Relaxed structures: Al0.125Ga0.875As0.8125P0.1875/Al0.25Ga0.75As0.375P0.625 on GaAs(001)

Each layer is strained to the substrate's lattice, and an alloy is one quasirandom cell.

Bulk Al0.25Ga0.75As0.375P0.625, strained in its (001) plane (4 Al, 6 As, 12 Ga and 10 P atoms), relaxed in r2SCAN+rVV10:
32
Lattice="7.9917 0 0 0 7.9917 0 0 0 10.8004" pbc="T T T"
Ga 3.998 0 0.585
Ga -0.001 0.052 0.629
Ga 3.999 3.994 0.648
Ga 7.99 3.945 0.693
As 2.014 0.013 2.007
As 5.979 0.013 2.007
P 2.014 3.98 1.996
P 5.979 3.98 1.998
Ga 1.999 5.942 3.337
Ga 5.993 5.943 3.339
Al 2.046 2.046 3.384
Ga 5.941 2.046 3.388
As 0 2.012 4.749
P 3.993 2.015 4.748
As 3.997 5.981 4.747
As 7.99 5.979 4.752
Al 7.99 0.002 6.146
Ga 3.998 0.051 6.103
Ga 3.998 3.949 6.122
Al 7.991 3.993 6.168
P 2.013 0.013 7.448
P 5.979 0.014 7.447
P 5.978 3.983 7.45
P 2.014 3.984 7.451
Ga 2.051 5.989 8.745
Ga 5.939 5.989 8.743
Al 2.006 2.004 8.784
Ga 5.988 2.005 8.79
P 0.001 2.013 10.096
P 3.997 2.01 10.102
P 3.997 5.982 10.104
As 7.989 5.982 10.102

A superlattice of the two layers (9 Al, 30 As, 39 Ga and 18 P atoms), relaxed in r2SCAN:
96
Lattice="7.9917 0 0 0 7.9917 0 0 0 32.9364" pbc="T T T"
Ga 3.953 0.034 0.715
Ga 3.999 3.96 0.718
Ga 7.989 4.005 0.76
Al 0.045 7.983 0.762
As 2.014 3.998 2.134
P 2.016 7.989 2.105
As 5.98 7.987 2.104
As 5.978 3.997 2.155
Ga 2.004 1.948 3.474
Al 5.987 1.976 3.522
Ga 2.054 6.042 3.496
Ga 5.936 6.011 3.547
As 0.015 1.976 4.894
As 3.981 1.979 4.903
As 0.016 6.013 4.878
P 3.979 6.014 4.899
Ga 3.983 4.043 6.237
Ga 0.012 4 6.267
Ga 3.948 7.947 6.291
Ga 0.049 7.985 6.32
As 2.005 4.005 7.666
As 5.986 4.005 7.661
P 2.004 7.982 7.665
As 5.989 7.983 7.661
Ga 2.004 1.951 9.018
Ga 1.997 6.04 9.03
Ga 5.988 1.989 9.064
Ga 5.995 6.003 9.077
As 0.016 1.975 10.459
As 3.98 1.978 10.458
As 0.017 6.017 10.459
As 3.978 6.013 10.456
Ga 0.012 4.004 11.833
Ga 3.982 3.998 11.829
Al 0.045 7.983 11.908
Ga 3.95 7.989 11.897
As 2.002 4.004 13.246
As 5.988 4.005 13.226
P 2.004 7.981 13.271
As 5.989 7.981 13.265
Ga 2.001 1.965 14.602
Al 5.989 2.009 14.628
Ga 2.039 6.024 14.648
Ga 5.95 5.981 14.676
As 0.005 2.012 16.017
As 3.99 2.011 16.017
As 0.005 5.983 16.034
P 3.988 5.981 16.017
Ga 3.994 7.945 17.348
Ga 0.001 0.008 17.404
Ga 3.985 4.04 17.413
Ga 0.01 3.99 17.464
P 2.015 3.999 18.774
P 5.977 3.998 18.755
As 2.017 7.991 18.778
As 5.976 7.99 18.772
Al 2.048 2.046 20.139
Ga 5.939 2.049 20.133
Ga 1.999 5.947 20.123
Ga 5.992 5.943 20.117
P 3.995 2.016 21.503
As 7.991 2.013 21.499
As 3.998 5.981 21.523
As 7.988 5.98 21.527
Al 7.99 0.008 22.905
Ga 3.999 0.055 22.864
Ga 3.998 3.945 22.885
Al 7.991 3.989 22.927
P 2.012 0.016 24.205
P 5.98 0.016 24.203
P 2.012 3.981 24.209
P 5.979 3.981 24.207
Al 2.006 2.005 25.541
Ga 5.988 2.004 25.542
Ga 2.05 5.988 25.498
Ga 5.94 5.989 25.495
P 0 2.013 26.846
P 3.999 2.01 26.851
P 3.998 5.981 26.854
As 7.988 5.982 26.855
Ga 3.997 0.001 28.132
Ga 0 0.054 28.176
Ga 7.987 3.943 28.242
Ga 4.002 3.992 28.197
P 2.014 3.975 29.535
As 2.014 0.018 29.553
As 5.981 0.015 29.551
P 5.98 3.976 29.556
Ga 5.939 2.038 30.944
Al 2.05 2.052 30.93
Ga 1.999 5.938 30.863
Ga 5.994 5.948 30.881
As 0.008 2.005 32.298
P 3.988 2.01 32.302
As 0.009 5.986 32.28
As 3.988 5.982 32.276
